Relaxed structures from a DFT study of these cases:
- tetrakis(dimethylamido)hafnium adsorbed on a full inhibitor layer of 1-hexyne (bound by BuCCH → C6H9* + ½ H2; 6.3 per nm²) on bare Ru(0001)
- the reaction Hf(NMe2)4 → C8H23HfN4* + H* (by C-H scission; Hf(NMe2)4 = tetrakis(dimethylamido)hafnium) at a full inhibitor layer of 1-hexyne (bound by BuCCH → C6H9* + ½ H2; 6.3 per nm²) on bare Ru(0001)
- the reaction Hf(NMe2)4 → Hf(NMe2)3* + NMe2* (Hf(NMe2)4 = tetrakis(dimethylamido)hafnium) at a full inhibitor layer of 1-hexyne (bound by BuCCH → C6H9* + ½ H2; 6.3 per nm²) on bare Ru(0001)
- tetrakis(dimethylamido)hafnium adsorbed on a full inhibitor layer of 1-hexyne (bound by BuCCH → C6H9* + ½ H2; 6.3 per nm²), less one molecule per cell, on bare Ru(0001)
- the reaction Hf(NMe2)4 → C8H23HfN4* + H* (by C-H scission; Hf(NMe2)4 = tetrakis(dimethylamido)hafnium) at a full inhibitor layer of 1-hexyne (bound by BuCCH → C6H9* + ½ H2; 6.3 per nm²), less one molecule per cell, on bare Ru(0001)
- the reaction Hf(NMe2)4 → Hf(NMe2)3* + NMe2* (Hf(NMe2)4 = tetrakis(dimethylamido)hafnium) at a full inhibitor layer of 1-hexyne (bound by BuCCH → C6H9* + ½ H2; 6.3 per nm²), less one molecule per cell, on bare Ru(0001)

They can include metastable forms and reference structures, such as a clean host or a free molecule. Learned potentials proposed many of the starting structures, and made any amorphous part.

A slab (C68H114HfN4Ru100), relaxed in r2SCAN+rVV10 with the first 50 atoms held:
287
Lattice="13.485 0 0 -6.7425 11.6784 0 0 0 35" pbc="T T F"
Ru 0 1.557 6
Ru 2.697 1.557 6
Ru 5.394 1.557 6
Ru 8.091 1.557 6
Ru 10.788 1.557 6
Ru -1.349 3.893 6
Ru 1.348 3.893 6
Ru 4.045 3.893 6
Ru 6.742 3.893 6
Ru 9.439 3.893 6
Ru -2.697 6.229 6
Ru 0 6.229 6
Ru 2.697 6.229 6
Ru 5.394 6.229 6
Ru 8.091 6.229 6
Ru -4.046 8.564 6
Ru -1.349 8.564 6
Ru 1.348 8.564 6
Ru 4.045 8.564 6
Ru 6.742 8.564 6
Ru -5.394 10.9 6
Ru -2.697 10.9 6
Ru 0 10.9 6
Ru 2.697 10.9 6
Ru 5.394 10.9 6
Ru 1.348 0.779 8.126
Ru 4.045 0.779 8.126
Ru 6.742 0.779 8.126
Ru 9.439 0.779 8.126
Ru 12.136 0.779 8.126
Ru 0 3.114 8.126
Ru 2.697 3.114 8.126
Ru 5.394 3.114 8.126
Ru 8.091 3.114 8.126
Ru 10.788 3.114 8.126
Ru -1.349 5.45 8.126
Ru 1.348 5.45 8.126
Ru 4.045 5.45 8.126
Ru 6.742 5.45 8.126
Ru 9.439 5.45 8.126
Ru -2.697 7.786 8.126
Ru 0 7.786 8.126
Ru 2.697 7.786 8.126
Ru 5.394 7.786 8.126
Ru 8.091 7.786 8.126
Ru -4.046 10.121 8.126
Ru -1.349 10.121 8.126
Ru 1.348 10.121 8.126
Ru 4.045 10.121 8.126
Ru 6.742 10.121 8.126
Ru 5.405 1.549 10.222
Ru 8.085 1.546 10.222
Ru 2.702 1.561 10.22
Ru 10.789 1.555 10.218
Ru -1.337 3.885 10.219
Ru 1.342 3.881 10.225
Ru 4.045 3.894 10.221
Ru 9.446 3.897 10.212
Ru -2.695 6.231 10.213
Ru 2.703 6.231 10.22
Ru 5.403 6.219 10.223
Ru 8.084 6.218 10.219
Ru -4.039 8.568 10.211
Ru -1.335 8.558 10.219
Ru 1.344 8.554 10.227
Ru 4.046 8.566 10.222
Ru -5.402 10.89 10.219
Ru -2.694 10.904 10.216
Ru 2.703 10.901 10.221
Ru 5.403 10.89 10.228
Ru -0.002 1.585 10.273
Ru 6.742 3.923 10.268
Ru 0.006 6.258 10.269
Ru 6.743 8.593 10.268
Ru 0.007 10.929 10.273
Ru 4.071 0.716 12.321
Ru 9.415 0.721 12.318
Ru 1.384 0.77 12.328
Ru 12.1 0.762 12.346
Ru 2.677 3.049 12.328
Ru 5.362 3.102 12.336
Ru 8.13 3.115 12.321
Ru 10.814 3.055 12.306
Ru -1.38 5.447 12.327
Ru 1.388 5.435 12.333
Ru 4.071 5.385 12.324
Ru 9.421 5.392 12.309
Ru -2.668 7.729 12.305
Ru 2.679 7.721 12.328
Ru 5.364 7.772 12.337
Ru 8.132 7.783 12.32
Ru -4.064 10.064 12.305
Ru -1.377 10.117 12.331
Ru 1.393 10.11 12.342
Ru 4.07 10.055 12.33
Ru 6.748 0.667 12.606
Ru -0.008 3.001 12.595
Ru 6.752 5.339 12.591
Ru 0.006 7.676 12.594
Ru 6.754 10.01 12.594
C 5.233 1.787 13.738
C 8.259 1.825 13.726
C -1.517 4.14 13.723
C 1.505 4.123 13.736
C 5.238 6.451 13.734
C 8.262 6.483 13.721
C -1.506 8.805 13.723
C 1.519 8.801 13.75
C -5.222 11.145 13.729
C 5.242 11.115 13.748
C 8.325 5.213 14.148
C -1.566 7.531 14.141
C -5.146 9.873 14.147
C 5.181 0.515 14.163
C 8.302 0.558 14.163
C 1.537 2.847 14.153
C -1.586 2.871 14.153
C 5.199 5.176 14.153
C 1.553 7.523 14.16
C 5.208 9.838 14.162
H 2.352 1.312 15.336
H 4.377 3.637 15.329
H 2.375 5.966 15.31
H 4.434 8.251 15.306
H 10.585 1.887 15.443
C 1.608 2.105 15.44
H 9.613 4.196 15.439
C 5.121 4.43 15.438
H -2.843 6.502 15.435
C -1.801 6.844 15.439
C 1.641 6.766 15.437
H -3.866 8.774 15.382
C 5.145 9.069 15.438
C -4.888 9.169 15.43
H -2.468 10.717 15.366
H 2.894 11.303 15.444
H 12.206 1.279 15.534
C 11.633 2.209 15.459
H 7.978 3.628 15.52
C 8.573 4.543 15.451
H -1.212 5.925 15.486
H 7.968 8.278 15.496
H 1.294 10.634 15.54
C -1.677 11.466 15.459
C 1.835 11.582 15.469
H 0.664 1.569 15.58
H 6.065 3.896 15.582
H 0.694 6.239 15.589
H 6.108 8.569 15.578
H -0.762 10.882 15.61
H 3.789 1.062 16.643
H 8.817 1.745 16.565
H 1.33 3.891 16.632
H -2.166 4.03 16.571
H 5.391 6.208 16.648
H 8.927 6.351 16.571
H -2.126 8.64 16.587
H -4.376 10.895 16.621
C 4.808 0.674 16.679
C 8.309 0.783 16.691
H 5.456 1.556 16.651
C 1.905 2.96 16.671
C -1.605 3.097 16.678
H 2.955 3.261 16.666
H -0.554 3.391 16.715
C 4.816 5.277 16.673
C 8.337 5.435 16.669
H 3.766 5.574 16.663
H 7.294 5.758 16.692
C 1.971 7.596 16.677
C -1.546 7.715 16.665
H 3.027 7.869 16.664
H -0.501 8.03 16.687
H 1.417 8.541 16.662
C 4.795 9.874 16.688
C -5.052 10.035 16.677
H 3.724 10.077 16.692
H 7.42 10.451 16.709
H 5.298 10.849 16.669
H 7.246 1.017 16.752
H 9.869 -0.001 17.921
H 0.531 1.926 17.949
H 10.398 2.189 17.911
H 4.575 3.556 17.935
H 6.179 4.226 17.95
H 9.763 4.452 17.916
H 2.181 5.87 17.94
H -2.977 6.712 17.884
C -1.919 6.976 17.943
H 8.093 8.328 17.937
H -3.739 8.853 17.879
H 6.234 8.907 17.945
C -4.763 9.226 17.934
C 8.786 0.123 17.979
H 2.131 1.252 17.96
H 11.951 1.406 18.002
C 1.588 2.203 17.955
C 11.469 2.391 17.963
H 8.169 3.756 17.993
C 5.122 4.504 17.951
C 8.704 4.712 17.957
H -1.384 6.02 17.982
H 0.59 6.571 17.955
C 1.652 6.828 17.954
H 4.67 8.147 17.957
C 5.165 9.124 17.961
H -2.376 10.699 17.972
H 1.63 10.785 18.043
H -0.7 11.181 17.991
C -1.722 11.578 17.975
C 4.767 0.724 19.229
C 8.441 0.893 19.245
H 5.365 1.639 19.227
H 8.787 1.928 19.191
C 1.907 2.993 19.216
C -1.708 3.159 19.241
H 1.416 3.969 19.198
C 4.788 5.265 19.225
C 8.424 5.502 19.228
H 5.275 6.244 19.242
C 2 7.593 19.221
C -1.665 7.763 19.221
H 1.55 8.59 19.21
H -2.132 8.75 19.179
C 4.815 9.87 19.241
C -4.955 9.997 19.231
H 5.253 10.873 19.244
H 3.722 1.024 19.303
H 2.978 3.174 19.316
H -0.64 3.343 19.347
H -2.208 4.131 19.26
H 3.715 5.437 19.314
H 7.371 5.78 19.298
H 9.006 6.425 19.263
H 3.078 7.724 19.318
H -5.967 10.4 19.306
H -4.263 10.84 19.294
H 7.365 0.916 19.419
H -0.6 7.917 19.401
H 3.736 9.986 19.357
H 5.013 0.163 20.134
H 8.908 0.44 20.122
H 1.575 2.472 20.117
H 11.446 2.603 20.122
H 5.109 4.718 20.116
H 8.674 4.92 20.118
H 1.643 7.08 20.119
H -2.071 7.244 20.092
H 5.191 9.343 20.122
H -4.782 9.361 20.102
H 0.028 10.135 20.448
H 0.038 5.45 20.639
H 2.473 5.037 21.235
H 1.542 10.073 21.361
C 0.459 10.193 21.461
H -2.059 9.298 21.552
C -0.124 5.477 21.729
H 3.146 8.318 21.662
H 0.274 11.215 21.829
H -1.008 6.097 21.91
H -0.366 4.45 22.044
C 2.182 5.144 22.29
N -0.095 9.192 22.343
N 1.021 5.995 22.446
H 4.008 9.65 22.445
C -1.522 9.373 22.509
H 4.605 7.984 22.597
C 3.694 8.602 22.57
H 1.992 4.131 22.674
H 3.035 5.555 22.835
H -1.761 10.36 22.937
H -1.934 8.614 23.182
Hf 0.977 7.797 23.399
N 2.879 8.409 23.752
C 3.597 8.716 24.967
H 3.947 9.758 24.981
H 4.485 8.076 25.084
H -0.332 5.446 25.159
N 0.004 7.506 25.15
H 0.135 9.592 25.402
C -0.551 6.325 25.767
H 2.957 8.562 25.838
H -1.643 6.401 25.882
C -0.276 8.71 25.909
H -1.356 8.88 26.03
H -0.134 6.158 26.771
H 0.167 8.673 26.915

A slab (C68H114HfN4Ru100), relaxed in r2SCAN+rVV10 with the first 50 atoms held:
287
Lattice="13.485 0 0 -6.7425 11.6784 0 0 0 35" pbc="T T F"
Ru 0 1.557 6
Ru 2.697 1.557 6
Ru 5.394 1.557 6
Ru 8.091 1.557 6
Ru 10.788 1.557 6
Ru -1.349 3.893 6
Ru 1.348 3.893 6
Ru 4.045 3.893 6
Ru 6.742 3.893 6
Ru 9.439 3.893 6
Ru -2.697 6.229 6
Ru 0 6.229 6
Ru 2.697 6.229 6
Ru 5.394 6.229 6
Ru 8.091 6.229 6
Ru -4.046 8.564 6
Ru -1.349 8.564 6
Ru 1.348 8.564 6
Ru 4.045 8.564 6
Ru 6.742 8.564 6
Ru -5.394 10.9 6
Ru -2.697 10.9 6
Ru 0 10.9 6
Ru 2.697 10.9 6
Ru 5.394 10.9 6
Ru 1.348 0.779 8.126
Ru 4.045 0.779 8.126
Ru 6.742 0.779 8.126
Ru 9.439 0.779 8.126
Ru 12.136 0.779 8.126
Ru 0 3.114 8.126
Ru 2.697 3.114 8.126
Ru 5.394 3.114 8.126
Ru 8.091 3.114 8.126
Ru 10.788 3.114 8.126
Ru -1.349 5.45 8.126
Ru 1.348 5.45 8.126
Ru 4.045 5.45 8.126
Ru 6.742 5.45 8.126
Ru 9.439 5.45 8.126
Ru -2.697 7.786 8.126
Ru 0 7.786 8.126
Ru 2.697 7.786 8.126
Ru 5.394 7.786 8.126
Ru 8.091 7.786 8.126
Ru -4.046 10.121 8.126
Ru -1.349 10.121 8.126
Ru 1.348 10.121 8.126
Ru 4.045 10.121 8.126
Ru 6.742 10.121 8.126
Ru 5.407 1.549 10.218
Ru 8.087 1.546 10.227
Ru 2.703 1.559 10.211
Ru 10.788 1.558 10.22
Ru -1.34 3.882 10.227
Ru 1.341 3.883 10.218
Ru 4.049 3.896 10.213
Ru 9.446 3.893 10.221
Ru -2.696 6.226 10.216
Ru 2.702 6.231 10.219
Ru 5.404 6.219 10.221
Ru 8.085 6.216 10.222
Ru -4.039 8.567 10.211
Ru -1.338 8.555 10.219
Ru 1.343 8.552 10.225
Ru 4.045 8.564 10.219
Ru -5.401 10.889 10.219
Ru -2.695 10.902 10.212
Ru 2.703 10.901 10.221
Ru 5.403 10.889 10.222
Ru 0.001 1.586 10.267
Ru 6.75 3.922 10.272
Ru -0.002 6.255 10.272
Ru 6.742 8.593 10.266
Ru 0.006 10.928 10.269
Ru 4.075 0.72 12.306
Ru 9.421 0.713 12.328
Ru 1.39 0.775 12.322
Ru 12.106 0.763 12.334
Ru 10.815 3.047 12.329
Ru 2.68 3.056 12.302
Ru 5.365 3.108 12.329
Ru 8.134 3.102 12.341
Ru -1.385 5.433 12.344
Ru 1.384 5.44 12.328
Ru 4.071 5.387 12.318
Ru 9.415 5.392 12.317
Ru -2.672 7.725 12.305
Ru 2.677 7.72 12.327
Ru 5.362 7.772 12.335
Ru 8.129 7.786 12.32
Ru -4.064 10.063 12.308
Ru -1.38 10.117 12.327
Ru 1.387 10.106 12.334
Ru 4.071 10.055 12.323
Ru 6.746 0.666 12.597
Ru 0.009 3.001 12.591
Ru 6.747 5.336 12.604
Ru -0.008 7.67 12.593
Ru 6.75 10.008 12.594
C 5.234 1.801 13.724
C 8.26 1.793 13.747
C -1.504 4.112 13.748
C 1.52 4.131 13.725
C 5.23 6.461 13.736
C 8.258 6.495 13.723
C -1.518 8.81 13.722
C 1.506 8.792 13.735
C 5.236 11.125 13.735
C -5.224 11.151 13.72
C 5.175 0.529 14.148
C 1.593 2.857 14.139
C -5.167 9.881 14.148
C 8.289 0.515 14.161
C -1.529 2.835 14.162
C 5.182 5.188 14.16
C 8.296 5.229 14.161
C -1.583 7.539 14.15
C 1.53 7.515 14.152
C 5.198 9.852 14.16
H 11.186 1.248 15.309
H 2.352 5.985 15.335
H 4.367 8.316 15.331
H 2.369 10.643 15.321
H 2.877 1.761 15.371
C 11.897 2.067 15.438
C 1.855 2.153 15.422
H 4.267 3.715 15.36
H 9.63 4.292 15.44
H -2.898 6.551 15.436
C 1.603 6.774 15.439
H -3.879 8.863 15.438
C 5.113 9.107 15.445
H -2.85 11.188 15.444
C 1.637 11.445 15.444
C -1.806 11.526 15.449
H 1.228 1.26 15.489
H 8.029 3.627 15.537
C 5.062 4.461 15.454
C 8.572 4.573 15.467
H -1.277 5.944 15.526
C -1.85 6.874 15.454
H 7.971 8.295 15.519
C -4.919 9.21 15.452
H -1.22 10.604 15.499
H -0.625 1.567 15.577
H 5.973 3.874 15.608
H 0.662 6.232 15.579
H 6.055 8.57 15.592
H 0.689 10.923 15.605
H 9.772 0.888 16.648
H 4.609 1.642 16.597
H 8.159 1.555 16.649
H 2.366 3.879 16.612
H 3.786 5.738 16.639
H 5.454 6.231 16.642
H 8.819 6.409 16.571
H 1.318 8.563 16.626
H -2.167 8.692 16.569
H -4.56 11.014 16.578
C 8.716 0.612 16.673
C 5.193 0.72 16.676
H 6.237 1.039 16.692
C 11.55 2.875 16.688
C 1.691 3.018 16.667
H 10.479 3.08 16.69
H 0.679 3.435 16.701
H -1.431 3.849 16.666
C 4.806 5.349 16.673
C 8.306 5.449 16.692
C 1.893 7.632 16.669
C -1.607 7.758 16.676
H 2.943 7.934 16.667
H -0.557 8.05 16.721
C 4.806 9.952 16.683
C -5.153 10.098 16.672
H 3.756 10.25 16.67
H 7.29 10.425 16.697
H 5.382 10.883 16.66
H 7.244 5.687 16.753
H 1.356 1.309 17.929
H 3.008 1.84 17.867
H -0.5 1.901 17.945
C 1.982 2.209 17.924
H 9.86 4.648 17.919
H -3.102 6.845 17.884
H 4.563 8.226 17.938
H -3.726 9.111 17.912
H -2.963 11.379 17.909
H 11.414 1.155 17.964
C 11.917 2.127 17.963
H 4.364 3.701 17.973
H 8.363 3.755 18.014
H 6.041 4.175 17.979
C 5.021 4.577 17.968
C 8.777 4.771 17.973
H 2.124 5.934 17.971
H -1.549 6.064 18.003
H 0.519 6.596 17.951
C 1.575 6.881 17.957
C -2.032 7.048 17.954
H 8.166 8.413 17.992
H 6.167 8.896 17.954
C 5.11 9.174 17.958
C -4.785 9.37 17.958
H 2.2 10.585 17.963
H -1.359 10.71 17.993
H 0.606 11.279 17.977
C 1.667 11.541 17.964
C -1.909 11.659 17.959
C 8.762 0.649 19.218
C 5.092 0.771 19.235
H 8.312 1.646 19.195
H 4.555 1.722 19.233
C 11.576 2.886 19.239
C 1.791 2.987 19.215
H -1.457 3.883 19.235
C 4.778 5.407 19.22
H 5.381 6.32 19.213
C 1.888 7.684 19.21
C -1.753 7.817 19.237
H 1.393 8.659 19.182
H -2.182 8.822 19.203
C 4.784 9.925 19.242
C -5.06 10.156 19.232
H 9.84 0.781 19.315
H 0.77 3.363 19.305
H 2.458 3.851 19.252
C 8.427 5.515 19.254
H 3.735 5.716 19.296
H 8.828 6.531 19.25
H 2.96 7.868 19.302
H 7.372 10.427 19.312
H 5.257 10.911 19.254
H -4.482 11.082 19.266
H 6.152 0.997 19.355
H 10.499 3.017 19.351
H 7.348 5.589 19.39
H -0.684 7.926 19.425
H 3.71 10.079 19.358
H 8.409 0.148 20.12
H 4.771 0.212 20.117
H 1.998 2.371 20.093
H 11.942 2.36 20.124
H 5.024 4.849 20.127
H 8.838 5.004 20.129
H 1.558 7.171 20.118
H -2.185 7.306 20.1
H 5.136 9.378 20.12
H -4.798 9.572 20.119
H 0.095 5.435 20.524
H -0.272 10.078 20.583
H 2.504 5.137 21.218
H 1.247 10.033 21.492
C -0.13 5.43 21.604
C 0.161 10.124 21.596
H -1.047 6.009 21.749
H 2.979 8.379 21.657
H -2.336 9.155 21.696
H -0.342 4.387 21.883
H -0.048 11.132 21.989
C 2.16 5.189 22.261
N 0.953 5.979 22.391
H 3.758 9.762 22.438
N -0.36 9.088 22.457
H 2.001 4.153 22.597
H 4.45 8.135 22.599
C 3.504 8.698 22.565
C -1.788 9.222 22.648
H 2.968 5.617 22.86
H -2.05 10.192 23.102
H -2.167 8.435 23.307
Hf 0.825 7.728 23.43
N 2.694 8.463 23.743
C 3.382 8.828 24.959
H 3.657 9.893 24.97
H 4.312 8.254 25.086
H -0.2 5.222 25.17
N -0.06 7.306 25.201
H -0.103 9.388 25.516
C -0.459 6.062 25.816
H 2.75 8.633 25.828
H -1.544 6.029 26.001
C -0.393 8.456 26.018
H -1.474 8.519 26.216
H 0.037 5.912 26.786
H 0.12 8.434 26.991

A slab (C62H105HfN4Ru100), relaxed in r2SCAN+rVV10 with the first 50 atoms held:
272
Lattice="13.485 0 0 -6.7425 11.6784 0 0 0 32.5" pbc="T T F"
Ru 0 1.557 6
Ru 2.697 1.557 6
Ru 5.394 1.557 6
Ru 8.091 1.557 6
Ru 10.788 1.557 6
Ru -1.349 3.893 6
Ru 1.348 3.893 6
Ru 4.045 3.893 6
Ru 6.742 3.893 6
Ru 9.439 3.893 6
Ru -2.697 6.229 6
Ru 0 6.229 6
Ru 2.697 6.229 6
Ru 5.394 6.229 6
Ru 8.091 6.229 6
Ru -4.046 8.564 6
Ru -1.349 8.564 6
Ru 1.348 8.564 6
Ru 4.045 8.564 6
Ru 6.742 8.564 6
Ru -5.394 10.9 6
Ru -2.697 10.9 6
Ru 0 10.9 6
Ru 2.697 10.9 6
Ru 5.394 10.9 6
Ru 1.348 0.779 8.126
Ru 4.045 0.779 8.126
Ru 6.742 0.779 8.126
Ru 9.439 0.779 8.126
Ru 12.136 0.779 8.126
Ru 0 3.114 8.126
Ru 2.697 3.114 8.126
Ru 5.394 3.114 8.126
Ru 8.091 3.114 8.126
Ru 10.788 3.114 8.126
Ru -1.349 5.45 8.126
Ru 1.348 5.45 8.126
Ru 4.045 5.45 8.126
Ru 6.742 5.45 8.126
Ru 9.439 5.45 8.126
Ru -2.697 7.786 8.126
Ru 0 7.786 8.126
Ru 2.697 7.786 8.126
Ru 5.394 7.786 8.126
Ru 8.091 7.786 8.126
Ru -4.046 10.121 8.126
Ru -1.349 10.121 8.126
Ru 1.348 10.121 8.126
Ru 4.045 10.121 8.126
Ru 6.742 10.121 8.126
Ru 5.402 1.549 10.226
Ru 2.701 1.565 10.223
Ru 8.084 1.552 10.225
Ru -1.339 3.9 10.221
Ru 1.354 3.887 10.231
Ru 4.043 3.904 10.224
Ru 9.44 3.904 10.221
Ru -2.684 6.227 10.228
Ru 2.7 6.228 10.221
Ru 5.403 6.228 10.223
Ru 8.08 6.226 10.22
Ru -4.043 8.576 10.224
Ru -1.339 8.56 10.226
Ru 1.337 8.565 10.228
Ru 4.054 8.569 10.206
Ru -5.402 10.899 10.23
Ru -2.699 10.905 10.226
Ru 2.697 10.905 10.228
Ru 5.404 10.899 10.202
Ru -0.001 1.561 10.26
Ru 10.799 1.556 10.252
Ru 6.748 3.931 10.273
Ru -0.001 6.249 10.284
Ru 6.747 8.6 10.274
Ru 0.006 10.924 10.285
Ru 4.052 0.727 12.324
Ru 9.409 0.716 12.333
Ru 0.091 3.066 12.346
Ru 2.655 3.11 12.281
Ru 5.364 3.139 12.329
Ru 8.132 3.11 12.341
Ru 10.752 3.069 12.311
Ru 1.42 5.412 12.29
Ru 4.038 5.377 12.331
Ru 9.404 5.412 12.309
Ru -2.684 7.718 12.314
Ru 2.7 7.736 12.296
Ru 5.358 7.801 12.341
Ru 8.125 7.783 12.335
Ru -4.073 10.068 12.344
Ru 4.078 10.086 12.301
Ru 1.395 0.821 12.351
Ru 12.118 0.895 12.448
Ru -1.371 5.419 12.386
Ru -1.387 10.118 12.353
Ru 1.391 10.088 12.379
Ru 6.736 0.668 12.584
Ru 6.766 5.352 12.607
Ru -0.003 7.659 12.56
Ru 6.743 10.028 12.603
C -1.333 3.896 13.617
C 5.25 1.816 13.684
C 8.241 1.773 13.728
C 5.216 6.471 13.711
C -1.512 8.775 13.712
C 5.231 11.121 13.694
C 8.258 6.483 13.757
C 1.508 8.689 13.75
C -5.21 11.2 13.762
C -1.301 2.569 14.009
C 8.261 0.486 14.136
C 5.152 0.554 14.145
C 5.19 5.193 14.138
C 1.569 7.375 14.071
C -1.539 7.483 14.116
C 8.364 5.219 14.184
C -5.206 9.921 14.173
C 5.131 9.871 14.161
H 2.718 5.955 15.106
H 1.014 5.635 15.152
C 1.749 6.448 15.23
H 9.662 4.001 15.279
H 12.783 1.105 15.432
C 12.19 2.022 15.411
C 8.679 4.468 15.433
H -4.387 8.38 15.353
H 3.794 8.838 15.385
C -5.163 9.144 15.445
C 4.903 0.05 15.522
H 7.993 3.623 15.533
H 4.122 4.021 15.529
C 5.081 4.551 15.478
H -2.535 6.193 15.462
C -1.664 6.856 15.462
H 7.392 8.572 15.524
C 4.816 9.231 15.468
H -2.184 10.692 15.493
H 0.774 10.73 15.502
H 2.501 10.878 15.493
C 1.581 11.469 15.451
H 11.159 1.712 15.637
H 5.845 3.771 15.57
H -0.81 6.198 15.645
H 5.44 8.346 15.62
H 2.889 0.738 15.895
H 4.094 1.996 15.934
H 5.843 0.051 16.081
C 3.902 0.965 16.241
H 0.268 3.185 16.326
H -1.32 3.933 16.421
H 6.044 6.211 16.445
H -2.677 8.497 16.423
H -0.942 8.622 16.446
H 7.445 1.481 16.465
C -0.796 2.972 16.493
H 4.337 11.088 16.46
C 8.258 0.761 16.627
C 5.191 5.549 16.627
H 4.315 6.207 16.632
H 9.238 6.218 16.59
C 1.684 7.078 16.62
C -1.766 7.908 16.563
H 9.179 1.356 16.651
C 8.703 5.274 16.733
H 0.792 7.701 16.716
H 2.539 7.749 16.744
C -4.954 9.967 16.713
C 4.914 10.18 16.663
H -5.574 10.87 16.68
H -3.92 10.317 16.756
H 5.95 10.51 16.785
H 7.689 5.548 17.021
H 0.828 5.362 17.585
H 2.572 5.364 17.567
H 10.432 4.426 17.683
C 1.701 6.013 17.71
C 3.989 0.896 17.759
H 9.008 3.417 17.763
C 9.35 4.455 17.848
H 3.362 9.271 17.828
H -0.505 1.386 17.915
C -1.003 2.363 17.877
H 7.19 8.767 17.881
C 8.061 0.059 17.962
H 11.412 2.154 18.011
H 6.213 4.203 17.955
C 5.337 4.864 17.98
C -1.746 7.321 17.965
H -4.621 8.281 18.01
C -5.276 9.16 17.966
C 4.416 9.539 17.952
H 0.333 11.253 17.976
H 1.886 1.222 18.141
H 4.956 1.307 18.079
H 2.834 2.701 18.067
H -0.919 6.609 18.051
H -2.657 6.74 18.131
H 4.945 8.594 18.121
H 2.051 10.931 18.061
H -2.759 11.531 18.098
H 4.478 4.206 18.153
C 2.848 1.663 18.413
H 0.566 3.418 18.94
H -0.677 8.951 18.897
C -0.508 3.236 19.021
H -1.01 4.209 19.02
H 6.323 6.52 18.974
C -1.613 8.4 19.027
H -2.428 9.123 18.95
H 4.071 11.404 19.004
C 8.184 1.017 19.136
H 7.442 1.817 19.074
C 5.465 5.859 19.125
C 1.717 6.595 19.117
H 9.171 1.487 19.158
H 4.573 6.485 19.192
H 2.559 7.281 19.248
C 4.567 10.444 19.166
H -5.772 10.864 19.21
C 9.046 4.956 19.253
H 0.807 7.161 19.323
C -5.148 9.968 19.251
H 9.263 6.022 19.364
H -4.123 10.305 19.416
H 5.617 10.649 19.379
H 2.919 1.672 19.503
H 7.992 4.812 19.498
H 1.803 5.812 19.875
H -0.694 2.767 19.989
H 9.635 4.418 20.001
H -1.624 7.988 20.039
H 8.043 0.504 20.089
H 5.403 2.514 20.081
H 5.593 5.359 20.087
H 8.034 9.386 20.124
H 4.129 9.99 20.058
H 1.504 9.569 20.511
H 4.484 0.262 20.856
H -0.113 10.188 20.872
C 5.664 2.711 21.133
H 6.567 3.326 21.141
H 10.445 2.599 21.201
C 0.782 9.753 21.323
H 10.265 0.871 21.533
H 4.838 3.304 21.559
H 0.506 8.771 21.738
C 4.729 0.619 21.869
N 5.885 1.493 21.872
C 10.263 1.861 21.997
H 3.295 9.871 22.247
H 3.834 1.116 22.273
N 1.32 10.636 22.329
H -1.831 11.41 22.49
H 9.103 4.219 22.593
H 11.121 1.915 22.687
N 9.011 2.106 22.678
Hf 7.468 0.803 22.935
C 2.499 10.095 22.973
C 8.993 3.403 23.323
H 2.284 9.167 23.524
H 2.917 10.813 23.691
H 8.047 3.561 23.851
H 9.803 3.509 24.06
H 5.609 2.463 24.652
N 6.878 0.807 24.896
C 5.968 1.794 25.439
H 1.248 10.806 25.497
H 5.087 1.324 25.902
C 0.577 11.56 25.916
H 6.448 2.412 26.214
H -0.27 11.025 26.374
H 7.856 0.392 26.73
